Relaxed point defects in Ag4TeSe5 (I4/m)

Each is one defect in a periodic cell, named by the atoms that it adds and removes. Nearby atoms may have rearranged, and its site needn't be the most stable one. Unless it was free, the lattice is the bulk crystal's, which may come from another functional.

One Se vacancy (Ag20Se24Te5), relaxed in r2SCAN:
49
Lattice="-4.4374 -4.4374 -8.3334 0 8.8748 -5.5556 8.8748 0 -5.5556" pbc="T T T"
Te 4.429 4.427 -19.178
Ag 1.719 3.487 -16.749
Te 4.445 4.448 -14.156
Se 1.818 3.756 -14.092
Se 5.145 1.783 -13.967
Se 0.034 0.015 -13.886
Ag 2.584 0.937 -13.921
Ag -0.941 2.579 -13.871
Se 3.73 -1.783 -13.811
Se -1.818 5.118 -13.686
Se 4.546 4.478 -11.26
Se 2.581 1.065 -11.176
Ag 5.351 1.762 -11.162
Ag 1.72 3.563 -11.186
Se 1.01 6.113 -11.231
Se 1.012 -2.626 -11.087
Ag 3.537 -1.713 -11.12
Se 6.107 -0.926 -11.115
Te 0 0 -11.111
Ag -3.537 1.713 -11.102
Se -1.012 2.626 -11.135
Ag 7.044 5.364 -11.133
Ag 3.531 7.08 -11.133
Se 6.053 8.151 -11.081
Se -2.581 -1.065 -11.047
Ag -1.719 5.388 -11.029
Se 3.746 -1.654 -8.453
Te 4.396 4.419 -8.464
Ag 0.941 -2.579 -8.352
Ag 2.635 0.927 -8.359
Se -1.616 5.161 -8.364
Ag -2.584 -0.937 -8.302
Ag 6.269 -0.926 -8.311
Se -0.034 -0.015 -8.337
Se 5.25 1.907 -8.344
Ag -0.931 2.574 -8.321
Ag 7.961 2.675 -8.283
Se 1.835 3.634 -8.328
Se 7.205 5.364 -8.329
Ag 0.907 6.233 -8.311
Se 3.427 7.2 -8.214
Se 2.602 0.803 -5.561
Ag 5.368 1.863 -5.568
Se -0.812 2.531 -5.545
Ag 1.803 3.51 -5.53
Te 0.042 0.019 -5.425
Se 0.692 6.091 -5.436
Ag 2.717 0.874 -2.703
Se -0.109 -0.04 -2.629

One Ag vacancy (Ag19Se25Te5), relaxed in r2SCAN:
49
Lattice="-4.4374 -4.4374 -8.3334 0 8.8748 -5.5556 8.8748 0 -5.5556" pbc="T T T"
Ag 1.801 3.505 -16.678
Se 4.371 4.415 -16.692
Se 3.567 -1.878 -13.88
Se 0.079 0.147 -13.873
Ag 2.629 0.927 -13.892
Se 5.135 1.767 -13.922
Ag -0.951 2.663 -13.889
Se 1.73 3.721 -13.872
Te 4.427 4.384 -13.884
Se -2.621 -0.816 -11.267
Se 6.199 7.969 -11.198
Se 0.801 -2.624 -11.09
Ag 3.535 -1.797 -11.103
Te -0.037 -0.011 -11.108
Se 2.736 0.811 -11.136
Ag 5.353 1.744 -11.125
Ag -3.491 1.783 -11.121
Ag 1.794 3.494 -11.101
Se 4.416 4.432 -11.11
Ag 7.082 5.348 -11.11
Ag -1.788 5.364 -11.102
Se 0.868 6.251 -11.108
Ag 3.516 7.108 -11.135
Se -0.816 2.705 -11.024
Se 6.27 -0.854 -10.93
Se 3.663 7.212 -8.399
Te -4.422 -4.406 -8.32
Se -1.787 -3.694 -8.292
Ag 0.935 -2.585 -8.329
Se 3.689 -1.733 -8.33
Ag 6.28 -0.935 -8.3
Se 0.064 0.034 -8.314
Ag 2.616 0.927 -8.342
Se 5.153 1.835 -8.314
Ag -0.935 2.561 -8.31
Ag 7.946 2.625 -8.311
Se 1.799 3.703 -8.289
Te 4.439 4.466 -8.335
Se -1.74 5.115 -8.345
Se 7.149 5.213 -8.322
Ag 0.923 6.267 -8.327
Te -0.022 -0.011 -5.56
Se -0.919 2.639 -5.562
Ag 1.784 3.51 -5.591
Se 0.825 6.134 -5.563
Se 2.739 0.906 -5.541
Ag 5.381 1.795 -5.543
Se 0.009 0.011 -2.771
Ag 2.631 0.96 -2.74
